Relaxed structures: I4/mmm Ba2PbO4(001) on F-43m CdSe(100)

2 cells of Ba2PbO4(001) on 2 of CdSe(100), with [110] along [001]; the film is strained by +0.2% and +0.2% in the plane and +0.0% along its normal. The learned potential PET-MAD placed the film on the substrate, for up to three pairs of terminations. DFT then relaxed up to 6 Å on each side of the interface, with the rest of the substrate held and the rest of the film rigid, and the same atoms of each slab alone.

The interface (12 Ba, 16 Cd, 24 O, 6 Pb and 16 Se atoms), relaxed in r2SCAN+rVV10:
74
Lattice="4.3211 4.3211 0 -4.3211 4.3211 0 0 0 56" pbc="T T F"
Cd 4.313 4.314 7.053
Se -1.885 4.318 7.171
Se 1.869 4.32 7.171
Cd 2.156 2.158 8.727
Cd 2.156 6.48 8.731
Se -0.004 2.148 10.278
Se -0.006 6.495 10.278
Cd 0 0 11.795
Cd 0 4.321 11.795
Se -2.16 4.321 13.323
Se 2.16 4.321 13.323
Cd -2.161 2.161 14.85
Cd 2.161 2.161 14.85
Se 0 2.161 16.378
Se 0 6.482 16.378
Cd 0 0 17.906
Cd 0 4.321 17.906
Se -2.16 4.321 19.434
Se 2.16 4.321 19.434
Cd -2.161 2.161 20.961
Cd 2.161 2.161 20.961
Se 0 2.161 22.489
Se 0 6.482 22.489
Cd 0 0 24.017
Cd 0 4.321 24.017
Se -2.152 4.32 25.537
Se 2.15 4.32 25.537
Cd 2.155 2.159 27.058
Cd 2.156 6.482 27.058
Se -0.007 1.883 28.629
Se -0.008 6.767 28.625
Cd 0.035 4.326 29.278
O 0.32 4.329 31.431
Ba 2.178 2.273 31.623
O 3.92 4.321 31.57
Ba 2.178 6.379 31.623
O -2.165 4.331 33.271
O -0.024 2.188 33.569
Pb -0.027 4.325 33.624
Pb 4.291 4.325 33.6
O -0.01 6.462 33.578
O 2.104 4.318 33.894
Ba -2.187 2.241 35.501
Ba -2.19 6.405 35.501
O -4.12 4.33 35.719
O -0.312 4.321 35.773
O 2.122 2.163 38.048
O 2.122 6.484 38.048
Ba -0.037 4.323 38.292
Ba 4.284 4.323 38.292
O -0.038 2.162 40.21
Pb 2.123 2.163 40.209
O -2.194 4.324 40.208
O 2.127 4.324 40.208
O -0.038 6.483 40.21
Pb 2.123 6.484 40.209
Ba -0.037 4.324 42.125
Ba 4.284 4.324 42.125
O 2.122 2.163 42.37
O 2.122 6.484 42.37
O -0.039 4.331 44.666
O 4.282 4.331 44.666
Ba 2.117 2.159 44.902
Ba 2.117 6.48 44.902
O -0.043 2.165 46.829
O -2.2 4.32 46.831
Pb -0.039 4.325 46.82
O 2.121 4.32 46.831
Pb 4.282 4.325 46.82
O -0.043 6.486 46.829
Ba 2.123 2.161 48.724
Ba 2.123 6.482 48.724
O -0.043 4.328 48.945
O 4.278 4.328 48.945

The strained slab of I4/mmm Ba2PbO4(001) alone (12 Ba, 24 O and 6 Pb atoms), relaxed in r2SCAN+rVV10:
42
Lattice="4.3211 4.3211 0 -4.3211 4.3211 0 0 0 30.72" pbc="T T F"
O -0.039 4.676 6.634
O -0.043 8.29 6.633
Ba -2.06 6.483 6.84
Ba 1.969 6.483 6.84
O -0.06 2.162 8.439
O -2.202 4.342 8.718
Pb -0.042 4.319 8.731
O 2.119 4.301 8.724
Pb 4.279 4.326 8.731
O -0.023 6.482 9.013
Ba -2.124 2.163 10.65
Ba 2.051 2.161 10.649
O -0.04 0.239 10.877
O -0.046 4.085 10.877
O 2.123 2.163 13.185
O 2.123 6.484 13.185
Ba -0.036 4.323 13.429
Ba 4.285 4.323 13.429
O -0.037 2.161 15.347
Pb 2.124 2.163 15.346
O -2.193 4.323 15.345
O 2.128 4.323 15.345
O -0.037 6.482 15.347
Pb 2.124 6.484 15.346
Ba -0.036 4.323 17.262
Ba 4.285 4.323 17.262
O 2.123 2.163 17.506
O 2.123 6.484 17.506
O -0.038 4.33 19.803
O 4.283 4.33 19.803
Ba 2.118 2.159 20.038
Ba 2.118 6.48 20.038
O -0.042 2.164 21.966
O -2.199 4.319 21.967
Pb -0.038 4.325 21.957
O 2.122 4.319 21.967
Pb 4.283 4.325 21.957
O -0.042 6.485 21.966
Ba 2.124 2.16 23.861
Ba 2.124 6.481 23.861
O -0.043 4.327 24.082
O 4.279 4.327 24.082

The interface (12 Ba, 16 Cd, 24 O, 6 Pb and 16 Se atoms), relaxed in r2SCAN+rVV10:
74
Lattice="4.3211 4.3211 0 -4.3211 4.3211 0 0 0 60.48" pbc="T T F"
Se 2.143 4.314 7.853
Cd 2.156 2.676 9.737
Cd 2.163 5.965 9.727
Se -0.008 2.163 11.19
Se -0.001 6.483 11.184
Cd -4.298 4.322 12.731
Cd -0.021 4.327 12.733
Se -2.16 4.321 14.252
Se 2.16 4.321 14.252
Cd -2.161 2.161 15.779
Cd 2.161 2.161 15.779
Se 0 2.161 17.307
Se 0 6.482 17.307
Cd 0 0 18.835
Cd 0 4.321 18.835
Se -2.16 4.321 20.362
Se 2.16 4.321 20.362
Cd -2.161 2.161 21.89
Cd 2.161 2.161 21.89
Se 0 2.161 23.418
Se 0 6.482 23.418
Cd 0 0 24.946
Cd 0 4.321 24.946
Se -2.16 4.321 26.473
Se 2.16 4.321 26.473
Cd 2.151 2.177 27.992
Cd 2.149 6.466 27.99
Se -0.009 2.125 29.54
Se -0.006 6.519 29.542
Cd -0.456 4.319 30.916
Cd -3.805 4.321 31.076
Se -2.034 4.35 32.861
O -0.054 4.356 35.175
O 3.523 4.361 35.164
Ba 1.727 2.335 35.36
Ba 1.728 6.383 35.361
O -2.591 4.363 36.976
O -0.441 2.2 37.262
Pb -0.433 4.359 37.274
Pb 3.887 4.359 37.262
O -0.433 6.518 37.255
O 1.726 4.355 37.574
Ba 1.726 2.119 39.18
Ba 1.725 6.597 39.18
O -0.677 4.363 39.417
O 4.128 4.357 39.408
O 1.726 2.199 41.72
O 1.726 6.52 41.72
Ba -0.434 4.359 41.964
Ba 3.888 4.359 41.964
O -0.434 2.197 43.881
Pb 1.726 2.199 43.88
O -2.591 4.359 43.879
O 1.73 4.359 43.879
O -0.434 6.518 43.881
Pb 1.726 6.52 43.88
Ba -0.434 4.359 45.797
Ba 3.888 4.359 45.797
O 1.726 2.199 46.041
O 1.726 6.52 46.041
O -0.435 4.366 48.338
O 3.886 4.366 48.338
Ba 1.72 2.195 48.573
Ba 1.72 6.516 48.573
O -0.44 2.2 50.5
O -2.596 4.356 50.502
Pb -0.435 4.361 50.492
O 1.725 4.356 50.502
Pb 3.886 4.361 50.492
O -0.44 6.521 50.5
Ba 1.726 2.196 52.395
Ba 1.726 6.517 52.395
O -0.44 4.363 52.617
O 3.881 4.363 52.617
